Relaxed structures from a DFT study of an O vacancy near the interface of Al2O3 on 4H-SiC(0001)

They can include metastable forms and reference structures, such as a clean host or a free molecule. Learned potentials proposed many of the starting structures, and made any amorphous part.

A periodic cell (Al50C75H4O80Si75, charge +2), relaxed in HSE06:
284
Lattice="11.0974 0 0 -0.4268 11.0892 0 0.2194 0.2714 24.2736" pbc="T T T"
C 8.174 0.785 0.126
C 10.32 3.07 0.228
C 7.31 3.731 0.217
C 4.28 4.424 0.179
C 6.483 6.642 0.228
C 0.437 8.191 0.216
C 8.68 8.899 0.246
C 5.584 9.614 0.183
C 0.054 0.077 0.287
C 5.173 1.504 0.319
C 3.426 7.5 0.272
C 2.585 10.465 0.274
C 2.212 2.324 0.373
C 1.287 5.22 0.367
C 9.459 5.963 0.429
Si 6.483 0.251 0.804
Si 8.603 2.508 0.793
Si 5.606 3.257 0.846
Si 4.738 6.177 0.766
Si 6.894 8.387 0.787
Si 0.458 1.828 0.879
Si 7.729 5.434 0.901
Si 1.704 6.997 0.868
Si 3.92 9.195 0.899
Si 0.873 9.886 0.882
Si 9 10.667 0.851
Si 3.49 1.059 0.983
Si 2.635 4.042 1.002
Si 9.913 7.684 0.989
Si 10.707 4.726 1.058
C 6.476 0.285 2.726
C 8.606 2.51 2.726
C 4.743 6.212 2.706
C 6.915 8.425 2.711
C 3.481 1.045 2.829
C 0.5 1.792 2.775
C 5.61 3.258 2.754
C 2.627 4.014 2.85
C 7.739 5.458 2.788
C 1.761 6.953 2.774
C 9.89 7.691 2.841
C 3.899 9.191 2.776
C 0.924 9.912 2.773
C 9.03 10.654 2.751
C 10.728 4.729 2.888
Si 5.195 7.932 3.349
Si 1.765 0.545 3.408
Si 9.88 1.291 3.38
Si 6.9 2.017 3.357
Si 3.921 2.778 3.429
Si 9.006 4.225 3.423
Si 6.026 4.986 3.384
Si 3.058 5.748 3.414
Si 8.171 7.189 3.396
Si 2.196 8.677 3.401
Si 10.311 9.426 3.403
Si 7.325 10.149 3.365
Si 4.353 10.897 3.404
Si 0.922 3.499 3.456
Si 0.074 6.467 3.455
C 1.777 0.542 5.3
C 9.889 1.291 5.282
C 6.9 2.022 5.275
C 3.92 2.767 5.317
C 0.934 3.499 5.335
C 9.029 4.241 5.309
C 6.037 4.989 5.291
C 3.065 5.732 5.313
C 0.084 6.464 5.333
C 8.182 7.196 5.29
C 5.196 7.932 5.267
C 2.207 8.675 5.297
C 10.321 9.423 5.29
C 7.329 10.15 5.274
C 4.345 10.894 5.3
Si 6.48 0.295 5.886
Si 3.485 1.037 5.907
Si 0.501 1.772 5.919
Si 8.606 2.522 5.896
Si 5.629 3.265 5.907
Si 2.644 4.004 5.934
Si 10.746 4.737 5.93
Si 7.75 5.476 5.911
Si 4.768 6.218 5.93
Si 1.79 6.957 5.944
Si 9.891 7.698 5.911
Si 6.902 8.421 5.89
Si 3.915 9.16 5.9
Si 0.929 9.904 5.914
Si 9.042 10.649 5.883
C 6.482 0.293 7.811
C 3.485 1.035 7.801
C 0.51 1.769 7.806
C 8.612 2.532 7.788
C 5.638 3.271 7.81
C 2.653 4 7.828
C 10.757 4.741 7.816
C 7.768 5.48 7.799
C 4.774 6.215 7.839
C 1.798 6.952 7.838
C 9.898 7.7 7.793
C 6.911 8.413 7.783
C 3.914 9.162 7.803
C 0.939 9.893 7.802
C 9.054 10.643 7.771
Si 8.228 0.799 8.339
Si 5.181 1.558 8.373
Si 2.213 2.279 8.43
Si 10.331 3.012 8.406
Si 7.342 3.777 8.441
Si 9.475 5.984 8.43
Si 6.492 6.691 8.45
Si 0.503 8.171 8.445
Si 8.615 8.92 8.409
Si 5.625 9.613 8.376
Si 2.633 10.395 8.432
Si -0.331 11.124 8.416
Si 4.356 4.488 8.474
Si 1.372 5.226 8.454
Si 3.499 7.45 8.482
C 8.213 0.799 10.245
C 5.198 1.537 10.3
C 2.224 2.276 10.336
C 10.324 3.003 10.287
C 9.497 6.003 10.307
C 6.505 6.689 10.341
C 0.508 8.157 10.346
C 8.607 8.933 10.289
C 5.643 9.633 10.301
C 2.629 10.405 10.333
C 10.765 11.108 10.311
Si 6.495 0.283 10.402
C 7.355 3.792 10.361
C 4.371 4.461 10.403
C 1.386 5.214 10.358
C 3.509 7.476 10.411
Si 8.617 2.528 10.825
Si 3.48 1.034 10.907
Si 0.501 1.761 10.877
Si 10.749 4.744 10.919
Si 9.043 10.639 10.867
Si 5.68 3.236 10.997
Si 2.646 3.987 10.974
Si 7.836 5.534 11.017
Si 4.804 6.217 10.982
Si 1.788 6.932 10.975
Si 9.884 7.724 10.959
Si 6.926 8.405 10.963
Si 3.939 9.236 10.993
Si 0.934 9.862 10.96
H 0.483 1.731 12.358
O 8.519 2.4 12.475
O 10.679 4.709 12.508
H 4.794 6.189 12.474
O 9.042 10.753 12.502
O 3.538 1.115 12.566
O 5.768 2.993 12.634
O 1.8 6.876 12.645
O 9.725 7.931 12.615
O 6.917 8.289 12.558
O 4.011 9.548 12.59
O 0.886 9.65 12.614
O 2.669 3.958 12.668
O 8.087 5.679 12.661
Al 8.094 7.468 13.562
Al 9.526 1.125 13.65
Al 7.144 2.595 13.656
Al 9.421 4.345 13.651
Al 10.061 9.483 13.691
Al 3.907 10.93 13.716
Al 3.427 2.629 13.805
Al 1.757 8.379 13.78
Al 2.483 5.37 13.971
O 10.218 2.718 14.142
O 7.797 1.048 14.416
O 10.41 11.187 14.374
O 4.6 1.527 14.633
O 7.819 3.895 14.584
O 8.607 8.971 14.607
O 2.562 10.113 14.629
O 1.929 1.784 14.681
O 3.783 4.239 14.798
O 2.754 7.043 14.77
O 0.314 8.766 14.825
Al 0.989 11.083 14.885
O 1.172 4.57 14.999
O 9.762 5.416 15.045
Al 0.573 2.862 15.065
O 5.115 10.348 15.109
O 7.565 6.874 15.22
Al 6.612 11.181 15.69
Al 7.939 5.23 15.752
Al 0.089 5.533 16.056
Al 3.815 9.553 16.117
Al 8.087 8.429 16.226
Al 4.678 1.345 16.352
Al 4.38 4.374 16.455
Al 2.776 7.148 16.538
O 10.931 2.401 16.633
O 0.56 10.763 16.617
O 6.187 4.376 16.727
O 0.923 6.912 16.698
Al 0.306 8.624 16.669
O 6.385 1.449 16.768
O 2.257 8.884 16.84
O 4.468 7.956 16.858
O 7.316 10.067 16.861
O 3.475 11.052 17.069
O 4.018 2.759 17.197
O 9.637 8.474 17.165
O 8.886 5.109 17.308
O 3.198 5.516 17.29
Al 0.211 1.005 17.65
Al 6.826 2.968 17.692
O 0.313 4.705 17.679
O 7.247 7.462 17.7
Al 10.012 3.578 17.778
Al 1.887 10.446 17.867
O 8.509 2.651 18.103
Al 5.589 7.764 18.233
O 1.852 1.106 18.393
Al 8.625 6.534 18.369
Al 1.845 5.165 18.465
O 9.622 11.206 18.541
O 0.542 9.092 18.601
Al 3.258 2.131 18.668
Al 7.08 10.312 18.663
O 5.502 9.481 18.866
Al 9.857 9.13 19.009
O 10.655 2.543 19.189
O 2.345 3.564 19.251
Al 9.111 1.438 19.405
O 6.141 3.468 19.352
O 9.802 7.277 19.436
O 2.652 9.992 19.364
O 7.338 0.819 19.508
O 4.592 1.176 19.486
O 5.333 6.457 19.531
O 8.134 9.307 19.608
O 8.116 5.532 19.749
O 1.66 6.445 19.701
Al 4.271 10.449 19.686
Al 1.741 8.425 19.852
Al 6.462 5.125 19.958
Al 0.978 2.837 20.155
Al 5.901 2.056 20.462
O 3.35 8.128 20.613
Al 9.413 6.303 20.929
O 10.171 9.724 20.918
O 1.504 1.369 21.058
Al 4.399 6.897 21.088
O 9.598 1.171 21.196
O 0.627 4.19 21.194
Al 1.486 5.812 21.448
Al 8.496 9.191 21.41
O 4.492 10.315 21.442
Al 11.133 0.261 21.502
O 1.335 9.093 21.532
O 4.403 2.554 21.599
O 3.4 5.467 21.612
O 11.005 6.841 21.747
O 8.262 7.407 21.713
O 7.192 2.338 21.783
O 6.434 5.144 21.785
O 5.714 7.875 21.861
O 9.222 4.705 22.015
O 7.254 10.368 21.968
Al 2.974 1.437 22.145
Al 3.003 9.324 22.053
Al 8.248 0.946 22.39
Al 7.643 3.956 22.525
Al 5.74 9.595 22.492
Al 3.935 4.064 22.624
Al 6.874 6.785 22.574
Al -0.013 8.504 22.56
Al 10.81 4.231 22.752
O 2.749 10.956 23.049
O 0.373 0.34 23.148
O 3.518 8.039 23.133
O 9.366 9.141 23.118
O 2.609 2.815 23.192
O 1.217 5.257 23.23
H 5.368 1.773 23.498
H 9.727 6.285 23.614

A periodic cell (Al50C75H4O80Si75, charge +2), relaxed in HSE06:
284
Lattice="11.0974 0 0 -0.4268 11.0892 0 0.2194 0.2714 24.2736" pbc="T T T"
C 8.17 0.784 0.129
C 10.318 3.068 0.225
C 7.308 3.732 0.216
C 4.277 4.424 0.18
C 6.478 6.643 0.228
C 0.434 8.193 0.215
C 8.676 8.899 0.248
C 5.58 9.614 0.185
C 0.051 0.077 0.289
C 5.17 1.504 0.32
C 3.421 7.502 0.272
C 2.581 10.466 0.278
C 2.209 2.324 0.373
C 1.284 5.219 0.363
C 9.457 5.963 0.428
Si 6.48 0.251 0.805
Si 8.602 2.508 0.791
Si 5.603 3.256 0.843
Si 4.734 6.177 0.764
Si 6.891 8.388 0.785
Si 0.456 1.827 0.88
Si 7.727 5.435 0.898
Si 1.7 6.997 0.865
Si 3.916 9.195 0.9
Si 0.87 9.886 0.885
Si 8.997 10.668 0.853
Si 3.487 1.059 0.985
Si 2.632 4.041 1.001
Si 9.91 7.684 0.987
Si 10.704 4.725 1.053
C 6.474 0.283 2.727
C 8.606 2.508 2.726
C 4.74 6.211 2.705
C 6.914 8.425 2.71
C 3.479 1.044 2.832
C 0.499 1.79 2.778
C 5.608 3.255 2.752
C 2.623 4.011 2.849
C 7.738 5.457 2.786
C 1.757 6.951 2.774
C 9.889 7.691 2.841
C 3.896 9.19 2.777
C 0.921 9.911 2.776
C 9.03 10.653 2.755
C 10.727 4.726 2.885
Si 5.193 7.933 3.345
Si 1.763 0.543 3.412
Si 9.88 1.289 3.383
Si 6.9 2.015 3.354
Si 3.92 2.776 3.428
Si 9.005 4.223 3.42
Si 6.025 4.984 3.377
Si 3.054 5.745 3.411
Si 8.169 7.189 3.393
Si 2.193 8.675 3.401
Si 10.31 9.425 3.406
Si 7.325 10.148 3.365
Si 4.352 10.896 3.405
Si 0.919 3.496 3.456
Si 0.07 6.463 3.454
C 1.776 0.54 5.308
C 9.893 1.288 5.288
C 6.902 2.018 5.274
C 3.92 2.764 5.317
C 0.931 3.494 5.337
C 9.028 4.237 5.308
C 6.039 4.986 5.282
C 3.062 5.727 5.31
C 0.078 6.457 5.333
C 8.18 7.195 5.288
C 5.195 7.933 5.261
C 2.205 8.67 5.299
C 10.322 9.42 5.295
C 7.33 10.149 5.275
C 4.345 10.892 5.302
Si 6.482 0.292 5.886
Si 3.485 1.035 5.91
Si 0.502 1.77 5.932
Si 8.609 2.518 5.897
Si 5.632 3.262 5.897
Si 2.64 3.997 5.932
Si 10.742 4.729 5.936
Si 7.751 5.474 5.905
Si 4.769 6.216 5.912
Si 1.784 6.949 5.938
Si 9.889 7.694 5.912
Si 6.902 8.421 5.887
Si 3.914 9.158 5.897
Si 0.93 9.9 5.92
Si 9.044 10.646 5.888
C 6.485 0.289 7.816
C 3.491 1.031 7.808
C 0.516 1.765 7.829
C 8.617 2.527 7.79
C 5.645 3.27 7.797
C 2.648 3.988 7.828
C 10.751 4.729 7.827
C 7.77 5.479 7.793
C 4.777 6.215 7.811
C 1.789 6.939 7.83
C 9.897 7.696 7.795
C 6.911 8.414 7.78
C 3.911 9.157 7.803
C 0.942 9.889 7.812
C 9.057 10.641 7.778
Si 8.233 0.798 8.347
Si 5.188 1.558 8.366
Si 10.326 3 8.434
Si 7.353 3.776 8.431
Si 4.356 4.492 8.432
Si 9.474 5.98 8.435
Si 6.492 6.69 8.436
Si 0.502 8.164 8.447
Si 8.615 8.917 8.412
Si 5.624 9.609 8.375
Si 2.637 10.395 8.441
Si -0.329 11.119 8.43
Si 2.225 2.266 8.455
Si 1.364 5.214 8.456
Si 3.491 7.432 8.452
C 8.215 0.796 10.254
C 5.222 1.552 10.294
C 10.312 2.981 10.326
C 7.367 3.798 10.35
C 4.37 4.476 10.334
C 9.494 5.998 10.313
C 6.502 6.693 10.323
C 0.508 8.147 10.348
C 8.605 8.93 10.292
C 5.63 9.629 10.312
C -0.327 11.1 10.324
Si 6.502 0.279 10.396
C 2.255 2.255 10.389
C 1.373 5.191 10.365
C 3.492 7.437 10.362
C 2.643 10.401 10.354
Si 0.512 1.747 10.914
Si 8.591 2.517 10.889
Si 5.681 3.284 10.901
Si 10.731 4.728 10.939
Si 4.803 6.214 10.943
Si 3.919 9.163 10.941
Si 9.043 10.636 10.878
Si 3.541 1.016 10.96
Si 2.669 3.992 10.954
Si 7.828 5.542 11.02
Si 1.778 6.91 10.968
Si 9.88 7.719 10.967
Si 6.923 8.402 10.965
Si 0.935 9.852 10.966
H 0.518 1.697 12.391
H 4.785 6.179 12.432
O 8.393 2.397 12.535
O 10.632 4.697 12.524
O 9.015 10.75 12.508
O 3.815 1.051 12.633
O 5.676 3.2 12.579
O 2.832 4.025 12.644
O 1.795 6.847 12.639
O 9.714 7.926 12.62
O 6.899 8.289 12.56
O 3.928 9.287 12.568
O 0.9 9.641 12.611
O 8.034 5.698 12.657
Al 4.129 3.085 13.592
Al 8.067 7.431 13.56
Al 3.854 10.684 13.586
Al 9.487 1.104 13.691
Al 9.412 4.235 13.685
Al 10.015 9.465 13.715
Al 6.943 2.544 13.841
Al 1.739 8.369 13.774
Al 2.497 5.43 13.962
O 10.274 2.662 14.118
O 10.358 11.138 14.401
O 7.814 1.027 14.487
O 7.802 3.862 14.611
O 8.564 8.941 14.61
O 2.546 10.034 14.615
O 5.186 2.117 14.67
O 3.945 4.501 14.755
O 2.73 7.089 14.767
O 0.292 8.763 14.826
O 1.947 1.624 14.859
Al 0.941 11.038 14.927
O 1.242 4.535 14.981
O 5.004 10.55 15.048
Al 0.657 2.787 15.059
O 9.783 5.326 15.064
O 7.579 6.832 15.23
Al 6.596 11.205 15.741
Al 7.963 5.197 15.778
Al 0.134 5.492 16.036
Al 3.755 9.618 16.115
Al 4.705 1.436 16.237
Al 8.066 8.399 16.231
Al 4.435 4.44 16.46
Al 2.771 7.182 16.531
O 10.9 2.405 16.623
O 0.921 6.911 16.68
Al 0.28 8.624 16.682
O 0.491 10.698 16.654
O 6.229 4.389 16.77
O 4.474 8.033 16.82
O 6.37 1.402 16.873
O 2.244 8.907 16.866
O 7.259 10.03 16.858
O 3.41 11.161 16.975
O 4.014 2.811 17.14
O 9.612 8.457 17.178
O 8.91 5.116 17.334
O 3.226 5.562 17.291
Al 0.173 1.004 17.632
Al 6.822 2.955 17.731
O 0.35 4.691 17.667
O 7.23 7.452 17.701
Al 10.021 3.585 17.775
Al 1.857 10.474 17.864
O 8.508 2.665 18.124
Al 5.577 7.794 18.221
O 1.819 1.121 18.378
Al 8.622 6.542 18.375
Al 1.871 5.169 18.459
O 9.582 11.214 18.54
Al 3.258 2.127 18.593
O 0.525 9.082 18.625
Al 7.074 10.328 18.673
O 5.491 9.502 18.873
Al 9.844 9.125 19.023
O 10.655 2.55 19.193
O 2.368 3.561 19.232
O 2.657 10.006 19.335
Al 9.106 1.456 19.419
O 6.127 3.477 19.371
O 7.331 0.829 19.535
O 4.576 1.192 19.47
O 5.319 6.476 19.523
O 9.793 7.281 19.451
O 8.117 9.305 19.614
O 1.67 6.447 19.699
Al 4.265 10.471 19.692
O 8.102 5.547 19.759
Al 1.738 8.436 19.849
Al 6.448 5.14 19.955
Al 0.997 2.832 20.132
Al 5.884 2.062 20.47
O 3.343 8.148 20.616
Al 9.406 6.306 20.936
O 10.159 9.731 20.922
O 1.502 1.366 21.055
Al 4.389 6.91 21.081
O 9.596 1.181 21.206
O 0.642 4.182 21.186
Al 1.484 5.811 21.441
Al 8.487 9.194 21.416
O 4.482 10.332 21.447
Al 11.13 0.268 21.505
O 1.329 9.114 21.529
O 4.401 2.551 21.61
O 3.401 5.475 21.613
O 11.007 6.846 21.747
O 8.259 7.411 21.727
O 7.185 2.344 21.791
O 6.428 5.152 21.787
O 5.706 7.884 21.86
O 9.226 4.703 22.013
O 7.248 10.372 21.975
Al 2.967 1.44 22.143
Al 2.995 9.334 22.059
Al 8.24 0.952 22.391
Al 7.64 3.962 22.521
Al 5.732 9.603 22.492
Al 3.931 4.067 22.622
Al 6.864 6.789 22.574
Al -0.016 8.511 22.555
Al 10.817 4.218 22.741
O 3.511 8.046 23.134
O 9.364 9.148 23.121
O 2.743 10.961 23.055
O 0.375 0.344 23.151
O 2.603 2.816 23.194
O 1.215 5.254 23.227
H 5.362 1.77 23.5
H 9.728 6.283 23.613

A periodic cell (Al50C75H4O80Si75, charge +1, net moment 1 μB), relaxed in HSE06:
284
Lattice="11.0974 0 0 -0.4268 11.0892 0 0.2194 0.2714 24.2736" pbc="T T T"
C 8.169 0.785 0.127
C 10.317 3.07 0.226
C 7.306 3.734 0.216
C 4.274 4.426 0.181
C 6.477 6.644 0.228
C 0.431 8.195 0.214
C 8.674 8.901 0.248
C 5.578 9.615 0.185
C 0.049 0.079 0.289
C 5.167 1.505 0.32
C 3.42 7.503 0.275
C 2.58 10.468 0.278
C 2.207 2.325 0.374
C 1.282 5.222 0.367
C 9.454 5.966 0.43
Si 6.478 0.253 0.808
Si 8.599 2.509 0.795
Si 5.601 3.258 0.847
Si 4.731 6.179 0.769
Si 6.888 8.389 0.79
Si 0.453 1.828 0.884
Si 7.725 5.436 0.904
Si 1.698 7 0.871
Si 3.914 9.197 0.904
Si 0.868 9.888 0.888
Si 8.995 10.669 0.856
Si 3.484 1.061 0.987
Si 2.629 4.043 1.004
Si 9.907 7.687 0.991
Si 10.701 4.727 1.058
C 6.469 0.284 2.727
C 8.601 2.509 2.726
C 4.735 6.213 2.707
C 6.908 8.426 2.711
C 3.473 1.046 2.831
C 0.492 1.791 2.779
C 5.603 3.257 2.752
C 7.733 5.459 2.789
C 1.751 6.954 2.776
C 9.883 7.694 2.844
C 3.89 9.192 2.778
C 0.916 9.913 2.778
C 9.024 10.655 2.754
C 2.618 4.013 2.851
C 10.72 4.728 2.887
Si 1.758 0.546 3.418
Si 9.872 1.29 3.39
Si 6.894 2.016 3.361
Si 3.914 2.777 3.434
Si 8.998 4.223 3.429
Si 6.019 4.984 3.385
Si 3.048 5.747 3.416
Si 8.162 7.191 3.402
Si 5.188 7.935 3.353
Si 2.188 8.678 3.409
Si 10.302 9.428 3.414
Si 7.319 10.149 3.372
Si 4.345 10.898 3.41
Si 0.912 3.498 3.461
Si 0.063 6.465 3.46
C 1.769 0.542 5.309
C 9.882 1.289 5.292
C 6.893 2.019 5.27
C 3.912 2.765 5.318
C 0.922 3.496 5.338
C 9.017 4.235 5.314
C 6.029 4.985 5.285
C 3.053 5.729 5.311
C 0.068 6.459 5.336
C 8.169 7.198 5.294
C 5.186 7.936 5.266
C 2.197 8.673 5.303
C 10.31 9.425 5.301
C 7.321 10.149 5.273
C 4.336 10.894 5.298
Si 6.472 0.293 5.898
Si 3.48 1.035 5.921
Si 0.492 1.771 5.936
Si 8.594 2.513 5.914
Si 5.625 3.259 5.91
Si 2.632 3.998 5.936
Si 10.731 4.73 5.941
Si 7.74 5.476 5.915
Si 4.761 6.218 5.919
Si 1.775 6.952 5.942
Si 9.878 7.697 5.921
Si 6.89 8.428 5.904
Si 3.908 9.165 5.912
Si 0.92 9.904 5.927
Si 9.027 10.65 5.906
C 6.47 0.289 7.788
C 3.486 1.033 7.812
C 0.503 1.767 7.827
C 8.597 2.517 7.803
C 5.634 3.262 7.803
C 2.637 3.99 7.827
C 10.738 4.729 7.827
C 7.756 5.481 7.799
C 4.767 6.215 7.812
C 1.778 6.941 7.829
C 9.884 7.699 7.8
C 6.892 8.426 7.794
C 3.907 9.165 7.812
C 0.929 9.894 7.815
C 9.032 10.649 7.792
Si 8.174 0.787 8.4
Si 5.201 1.532 8.404
Si 10.307 2.996 8.433
Si 7.338 3.773 8.439
Si 4.349 4.488 8.434
Si 9.46 5.981 8.438
Si 6.48 6.7 8.443
Si 0.491 8.168 8.448
Si 8.597 8.923 8.424
Si 5.618 9.65 8.426
Si 2.629 10.4 8.445
Si 10.746 11.122 8.431
Si 2.217 2.264 8.452
Si 1.352 5.214 8.455
Si 3.484 7.439 8.45
C 8.171 0.789 10.29
C 5.207 1.548 10.296
C 10.298 2.983 10.32
C 4.355 4.478 10.334
C 9.481 5.998 10.314
C 6.489 6.693 10.331
C 0.498 8.152 10.348
C 8.59 8.933 10.303
C 5.61 9.637 10.337
C 10.754 11.105 10.32
C 2.234 2.261 10.38
C 7.351 3.796 10.356
C 1.358 5.192 10.362
C 3.476 7.433 10.354
C 2.631 10.408 10.357
Si 6.467 0.283 10.862
Si 0.496 1.75 10.905
Si 8.579 2.508 10.887
Si 5.659 3.269 10.9
Si 2.655 3.993 10.947
Si 10.718 4.725 10.935
Si 4.788 6.213 10.939
Si 3.905 9.156 10.939
Si 9.021 10.649 10.882
Si 3.53 1.035 10.95
Si 7.814 5.538 11.023
Si 1.768 6.91 10.961
Si 9.868 7.721 10.961
Si 6.896 8.409 10.976
Si 0.923 9.863 10.958
H 0.504 1.701 12.382
H 4.761 6.183 12.43
O 8.425 2.447 12.549
O 10.626 4.684 12.521
O 9.043 10.747 12.518
O 3.759 1.083 12.641
O 5.661 3.197 12.583
O 2.819 4.016 12.637
O 1.805 6.849 12.633
O 9.724 7.916 12.617
O 6.9 8.283 12.574
O 3.821 9.247 12.583
O 0.882 9.658 12.608
O 8.031 5.694 12.66
Al 3.932 10.708 13.547
Al 4.101 3.018 13.572
Al 8.089 7.432 13.551
Al 9.512 1.092 13.7
Al 9.396 4.191 13.662
Al 1.824 8.402 13.73
Al 10.064 9.462 13.693
Al 6.942 2.518 13.811
Al 2.518 5.421 13.943
O 10.292 2.65 14.131
O 10.388 11.136 14.411
O 7.849 1.032 14.501
O 7.788 3.843 14.613
O 8.613 8.935 14.607
O 2.597 10.071 14.607
O 5.181 2.068 14.658
O 3.943 4.46 14.743
O 2.778 7.086 14.748
O 0.356 8.772 14.806
O 1.97 1.631 14.87
Al 0.98 11.033 14.906
O 1.256 4.536 14.974
O 5.049 10.516 15.043
Al 0.675 2.788 15.058
O 9.786 5.291 15.054
O 7.605 6.835 15.232
Al 6.617 11.2 15.732
Al 7.985 5.19 15.755
Al 0.144 5.489 16.012
Al 3.779 9.615 16.089
Al 4.715 1.427 16.237
Al 8.098 8.401 16.221
Al 4.437 4.425 16.442
Al 2.792 7.176 16.509
O 10.924 2.402 16.632
O 0.523 10.688 16.643
O 0.938 6.906 16.657
Al 0.311 8.624 16.652
O 6.222 4.383 16.773
O 4.495 8.026 16.815
O 6.38 1.394 16.872
O 2.268 8.899 16.855
O 7.287 10.031 16.857
O 3.438 11.146 16.98
O 4.021 2.8 17.14
O 9.643 8.465 17.169
O 8.909 5.108 17.328
O 3.234 5.556 17.28
Al 0.198 0.981 17.606
Al 6.831 2.953 17.715
O 0.353 4.697 17.655
O 7.251 7.457 17.702
Al 10.031 3.582 17.768
Al 1.885 10.462 17.855
O 8.516 2.657 18.109
Al 5.595 7.792 18.211
O 1.832 1.11 18.375
Al 1.874 5.17 18.444
Al 8.628 6.527 18.369
O 9.61 11.222 18.538
Al 3.263 2.124 18.591
O 0.546 9.075 18.622
Al 7.09 10.327 18.665
O 5.51 9.497 18.875
Al 9.863 9.112 19.007
O 10.645 2.579 19.212
O 2.368 3.56 19.224
O 2.675 9.999 19.333
Al 9.121 1.46 19.41
O 6.139 3.472 19.368
O 9.8 7.272 19.441
O 7.345 0.826 19.532
O 4.584 1.191 19.473
O 5.332 6.474 19.518
O 8.141 9.312 19.608
O 1.678 6.443 19.694
Al 4.281 10.47 19.687
O 8.111 5.54 19.758
Al 1.752 8.433 19.845
Al 6.457 5.135 19.95
Al 0.999 2.839 20.132
Al 5.894 2.061 20.465
O 3.352 8.14 20.618
Al 9.412 6.304 20.932
O 10.173 9.723 20.93
O 1.505 1.369 21.053
Al 4.402 6.904 21.075
O 9.6 1.173 21.204
O 0.653 4.185 21.193
Al 1.491 5.814 21.439
Al 8.495 9.195 21.411
O 4.49 10.328 21.444
Al 11.135 0.268 21.502
O 1.34 9.109 21.527
O 4.405 2.553 21.609
O 3.408 5.474 21.611
O 11.011 6.848 21.742
O 8.263 7.411 21.719
O 7.191 2.344 21.79
O 6.434 5.152 21.784
O 5.712 7.881 21.86
O 9.231 4.704 22.014
O 7.252 10.369 21.971
Al 2.97 1.442 22.143
Al 3.004 9.332 22.058
Al 8.245 0.95 22.39
Al 7.644 3.962 22.523
Al 5.737 9.6 22.494
Al 3.932 4.067 22.625
Al 6.87 6.789 22.574
Al -0.014 8.518 22.55
Al 10.822 4.222 22.745
O 0.378 0.342 23.15
O 3.515 8.048 23.137
O 9.361 9.147 23.122
O 2.748 10.961 23.052
O 2.603 2.817 23.193
O 1.218 5.261 23.229
H 5.361 1.771 23.5
H 9.725 6.285 23.615
